Relaxed point defects in NbTa5C6 (C2/m)

Each is one defect in a periodic cell, named by the atoms that it adds and removes. Nearby atoms may have rearranged, and its site needn't be the most stable one. Unless it was free, the lattice is the bulk crystal's, which may come from another functional.

One C vacancy (C35Nb6Ta30), relaxed in r2SCAN:
71
Lattice="0 9.4723 0 8.2041 -4.7361 -0.0018 3.6483 0 -10.3153" pbc="T T T"
Ta 9.132 -3.145 -10.313
Ta 6.397 -1.574 -10.306
Nb 3.655 0.025 -10.305
Nb 9.132 -0.025 -10.308
Ta 3.638 3.167 -10.276
Ta 9.115 3.16 -10.313
C 10.041 -1.595 -9.005
C 7.275 -0.003 -9.014
C 4.567 1.598 -9.012
C 10.038 1.592 -9.009
C 7.299 3.147 -9.007
C 4.545 4.736 -9.017
C 10.017 4.74 -9.007
C 7.298 6.334 -9.016
C 4.575 7.879 -9.02
Ta 10.914 -3.204 -7.778
Ta 10.915 0.052 -7.788
Ta 5.53 3.162 -7.786
Ta 8.231 -1.565 -7.737
Ta 5.456 0.015 -7.73
Ta 8.202 1.551 -7.723
Ta 8.202 4.761 -7.722
Ta 5.451 6.282 -7.731
Ta 2.751 7.912 -7.719
C 9.117 -3.139 -6.455
C 6.378 -1.594 -6.465
C 3.662 0.01 -6.456
C 9.137 -0.005 -6.456
C 6.367 1.597 -6.459
C 6.388 4.731 -6.46
C 3.64 6.321 -6.456
C 9.107 3.144 -6.447
Nb 1.843 0.011 -5.161
Nb 7.298 0.027 -5.172
Ta 7.264 3.164 -5.165
Ta 1.842 6.286 -5.165
Ta 7.3 6.292 -5.175
Ta 4.544 7.896 -5.174
Ta 9.977 -1.581 -5.119
Ta 4.582 1.526 -5.114
Nb 4.579 4.77 -5.121
C 8.216 -1.591 -3.875
C 5.454 0 -3.871
C 2.741 1.592 -3.862
C 8.217 1.597 -3.866
C 5.475 3.141 -3.873
C 2.719 4.733 -3.864
C 8.194 4.733 -3.866
C 5.474 6.322 -3.875
C 2.735 7.879 -3.86
Ta 6.381 -1.568 -2.576
Ta 3.641 0.017 -2.585
Ta 0.924 1.566 -2.573
Ta 6.369 1.58 -2.584
Ta 3.654 3.172 -2.626
Ta 9.103 3.165 -2.597
Ta 0.927 4.732 -2.573
Ta 6.37 4.715 -2.586
Ta 3.641 6.291 -2.589
C 7.287 -3.138 -1.312
C 4.55 -1.593 -1.311
C 1.837 -0.008 -1.298
C 7.31 -0.005 -1.312
C 4.55 1.598 -1.287
C 1.816 3.142 -1.299
C 7.286 3.147 -1.286
C 4.57 4.731 -1.289
C 1.816 6.334 -1.298
Ta 2.723 1.576 -0.007
Nb 2.72 4.735 -0.005
Ta 0.004 6.301 0
